Relaxed structures: Pm-3m ZrRh3(110) on Cc Cu2SnS3(010)

2 cells of ZrRh3(110) on 1 of Cu2SnS3(010), with [1-1-1] along [100]; the film is strained by −2.3% and −2.7% in the plane and +2.1% along its normal. The learned potential PET-MAD placed the film on the substrate, for up to three pairs of terminations. DFT then relaxed up to 6 Å on each side of the interface, with the rest of the substrate held and the rest of the film rigid, and the same atoms of each slab alone.

The interface (16 Cu, 30 Rh, 24 S, 8 Sn and 10 Zr atoms), relaxed in r2SCAN+rVV10:
88
Lattice="6.6126 0 0 2.2248 6.2501 0 0 0 50.4" pbc="T T F"
S 7.853 5.85 6.956
Cu 5.997 5.852 7.941
Sn 6.596 0.063 9.036
S 6.681 2.545 9.188
S 4.474 5.455 9.355
Cu 4.704 3.302 9.844
Cu 5.567 6.237 11.209
S 3.438 2.267 11.296
Sn 1.182 3.097 11.315
S 7.761 5.602 11.252
S 4.395 5.463 12.996
Cu 0.053 0.058 13.14
Cu 4.472 3.183 13.111
S 6.589 2.338 13.255
Sn 5.614 6.213 14.922
S 3.286 2.465 14.958
S 7.902 5.477 15.019
Cu 7.702 3.196 15.057
Cu 6.589 0.071 16.927
S 6.789 2.352 16.965
S 4.399 5.59 17.026
Sn 4.502 3.088 17.061
S 7.702 5.463 18.729
Cu 1.166 3.183 18.844
Cu 3.36 0.058 18.873
S 3.283 2.338 18.988
S 6.592 2.465 20.69
Sn 2.308 6.213 20.655
Cu 4.396 3.196 20.79
S 4.595 5.477 20.752
Cu 3.283 0.071 22.66
S 3.483 2.352 22.698
Sn 1.195 3.088 22.794
S 7.705 5.59 22.759
S 4.395 5.463 24.462
Cu 0.053 0.058 24.606
Cu 4.472 3.183 24.576
S 6.59 2.332 24.715
S 3.365 2.366 26.387
Cu 1.267 3.211 26.408
S 7.749 5.483 26.399
Sn 5.292 6.032 26.71
Cu 6.151 0.122 28.294
S 6.883 2.265 28.277
Sn 4.576 3.408 28.314
Cu 7.576 4.051 29.477
S 3.341 0.986 29.907
S 2.756 5.32 30.022
Rh 3.145 3.144 30.771
Rh 5.218 0.049 30.872
Zr 0.823 1.628 30.859
Zr 5.294 4.73 31.066
Rh 7.501 3.896 32.238
Rh 3.058 0.866 32.33
Rh 5.294 2.369 32.284
Rh 3.052 5.51 32.35
Rh 0.861 1.613 33.715
Rh 5.294 4.735 33.714
Zr 5.261 0.044 33.786
Zr 3.084 3.171 33.79
Rh 3.063 0.828 35.144
Rh 3.086 5.52 35.149
Rh 5.282 2.393 35.158
Rh 7.492 3.95 35.15
Rh 5.272 0.046 36.557
Zr 0.869 1.609 36.557
Rh 3.078 3.171 36.557
Zr 5.287 4.734 36.557
Rh 3.071 0.827 37.973
Rh 5.279 2.391 37.972
Rh 7.489 3.952 37.973
Rh 3.085 5.516 37.972
Zr 5.271 0.047 39.37
Rh 0.869 1.609 39.365
Zr 3.077 3.172 39.37
Rh 5.288 4.734 39.365
Rh 3.067 0.824 40.771
Rh 5.284 2.393 40.771
Rh 7.485 3.949 40.771
Rh 3.091 5.518 40.771
Rh 5.273 0.046 42.163
Zr 0.868 1.607 42.197
Rh 3.079 3.171 42.163
Zr 5.286 4.733 42.197
Rh 3.094 0.843 43.47
Rh 5.258 2.37 43.473
Rh 7.512 3.968 43.47
Rh 3.064 5.495 43.473

The strained slab of Pm-3m ZrRh3(110) alone (30 Rh and 10 Zr atoms), relaxed in r2SCAN+rVV10:
40
Lattice="6.6126 0 0 2.2248 6.2501 0 0 0 25.6" pbc="T T F"
Rh 5.3 0.07 6.556
Zr 0.897 1.633 6.626
Rh 3.106 3.195 6.556
Zr 5.316 4.758 6.626
Rh 3.108 0.858 7.839
Rh 5.298 2.408 7.839
Rh 7.527 3.983 7.839
Rh 3.104 5.533 7.839
Zr 5.3 0.07 9.332
Rh 0.897 1.633 9.278
Zr 3.106 3.195 9.332
Rh 5.316 4.758 9.278
Rh 3.095 0.849 10.73
Rh 5.312 2.417 10.73
Rh 7.513 3.974 10.73
Rh 3.118 5.542 10.73
Rh 5.3 0.071 12.128
Zr 0.897 1.633 12.128
Rh 3.107 3.196 12.128
Zr 5.316 4.758 12.128
Rh 3.099 0.851 13.545
Rh 5.307 2.415 13.544
Rh 7.517 3.976 13.545
Rh 3.114 5.54 13.544
Zr 5.3 0.072 14.941
Rh 0.897 1.633 14.936
Zr 3.106 3.197 14.941
Rh 5.316 4.758 14.936
Rh 3.095 0.848 16.342
Rh 5.313 2.418 16.342
Rh 7.513 3.973 16.342
Rh 3.119 5.543 16.342
Rh 5.301 0.07 17.735
Rh 3.107 3.196 17.735
Zr 0.896 1.632 17.768
Zr 5.315 4.757 17.768
Rh 3.122 0.868 19.042
Rh 5.286 2.394 19.044
Rh 7.54 3.993 19.042
Rh 3.092 5.519 19.044

The strained slab of Pm-3m ZrRh3(110) alone (30 Rh and 10 Zr atoms), relaxed in r2SCAN+rVV10:
40
Lattice="6.6126 0 0 2.2248 6.2501 0 0 0 25.6" pbc="T T F"
Rh 0.243 0.218 6.55
Rh 2.44 1.77 6.55
Rh 4.662 3.343 6.55
Rh 6.859 4.895 6.55
Zr 4.648 0.994 7.832
Rh 6.857 2.557 7.846
Zr 2.454 4.119 7.832
Rh 4.663 5.682 7.846
Rh 0.231 0.208 9.254
Rh 2.452 1.78 9.254
Rh 4.65 3.333 9.254
Rh 6.871 4.905 9.254
Rh 4.648 0.994 10.649
Rh 2.454 4.119 10.649
Zr 6.857 2.557 10.663
Zr 4.663 5.682 10.663
Rh 0.237 0.214 12.056
Rh 2.447 1.775 12.057
Rh 4.655 3.339 12.056
Rh 6.865 4.9 12.057
Zr 4.648 0.994 13.473
Rh 6.858 2.557 13.473
Zr 2.454 4.119 13.473
Rh 4.664 5.682 13.473
Rh 0.234 0.21 14.874
Rh 2.449 1.777 14.873
Rh 4.653 3.335 14.874
Rh 6.868 4.902 14.873
Rh 4.649 0.993 16.316
Zr 6.857 2.557 16.275
Rh 2.455 4.118 16.316
Zr 4.663 5.682 16.275
Rh 0.239 0.212 17.726
Rh 2.443 1.771 17.73
Rh 4.658 3.337 17.726
Rh 6.862 4.896 17.73
Zr 4.649 0.991 18.974
Rh 6.855 2.553 19.044
Zr 2.455 4.116 18.974
Rh 4.662 5.678 19.044

The interface (16 Cu, 30 Rh, 24 S, 8 Sn and 10 Zr atoms), relaxed in r2SCAN+rVV10:
88
Lattice="6.6126 0 0 2.2248 6.2501 0 0 0 50.4" pbc="T T F"
S 7.853 5.85 7.031
Cu 5.997 5.852 8.017
Sn 6.596 0.063 9.111
S 6.681 2.545 9.263
S 4.474 5.455 9.43
Cu 4.704 3.302 9.919
S 7.761 5.602 11.327
Cu 5.567 6.237 11.284
S 3.438 2.267 11.371
Sn 1.182 3.097 11.39
S 4.395 5.463 13.072
Cu 0.053 0.058 13.215
Cu 4.472 3.183 13.186
S 6.589 2.338 13.33
S 3.286 2.465 15.033
Sn 5.614 6.213 14.998
Cu 7.702 3.196 15.132
S 7.902 5.477 15.094
Cu 6.589 0.071 17.002
S 6.789 2.352 17.04
Sn 4.502 3.088 17.136
S 4.399 5.59 17.101
S 7.702 5.463 18.804
Cu 3.36 0.058 18.948
Cu 1.166 3.183 18.919
S 3.283 2.338 19.063
Sn 2.308 6.213 20.731
S 6.592 2.465 20.766
S 4.595 5.477 20.827
Cu 4.396 3.196 20.865
Cu 3.283 0.071 22.735
S 3.483 2.352 22.773
S 7.705 5.59 22.834
Sn 1.195 3.088 22.869
S 4.395 5.463 24.537
Cu 0.053 0.058 24.681
Cu 4.472 3.183 24.652
S 6.579 2.316 24.791
Sn 3.378 0.052 26.448
S 7.829 5.37 26.433
S 3.413 2.492 26.576
Cu 1.208 3.079 26.581
S 6.729 2.168 28.383
S 4.205 5.559 28.38
Cu 8.518 6.23 28.44
Sn 4.387 2.906 29.326
Cu 2.205 1.423 29.375
S 7.213 4.917 29.773
Rh 4.833 5.411 30.697
Rh 4.873 0.751 30.774
Rh 6.905 2.446 30.756
Rh 2.536 4.033 30.797
Rh 0.403 0.059 32.13
Zr 2.579 1.606 32.142
Rh 4.754 3.152 32.185
Zr 6.971 4.711 32.358
Rh 4.777 0.83 33.594
Rh 6.988 2.366 33.592
Rh 2.591 3.947 33.602
Rh 4.78 5.519 33.583
Zr 0.358 0.035 34.984
Rh 2.569 1.597 34.981
Zr 4.78 3.164 35.001
Rh 6.984 4.719 35.036
Rh 4.764 0.813 36.405
Rh 6.974 2.374 36.406
Rh 2.57 3.938 36.405
Rh 4.78 5.499 36.406
Rh 0.354 0.031 37.821
Zr 2.563 1.593 37.821
Rh 4.772 3.156 37.821
Zr 6.982 4.718 37.821
Rh 4.762 0.809 39.223
Rh 6.977 2.376 39.222
Rh 2.568 3.934 39.223
Rh 4.783 5.501 39.222
Zr 0.353 0.031 40.624
Zr 4.772 3.156 40.624
Rh 2.563 1.592 40.665
Rh 6.982 4.717 40.665
Rh 4.767 0.811 42.075
Rh 6.97 2.37 42.079
Rh 2.573 3.937 42.075
Rh 4.777 5.495 42.079
Zr 2.564 1.59 43.323
Zr 6.982 4.715 43.323
Rh 0.351 0.027 43.392
Rh 4.77 3.152 43.392
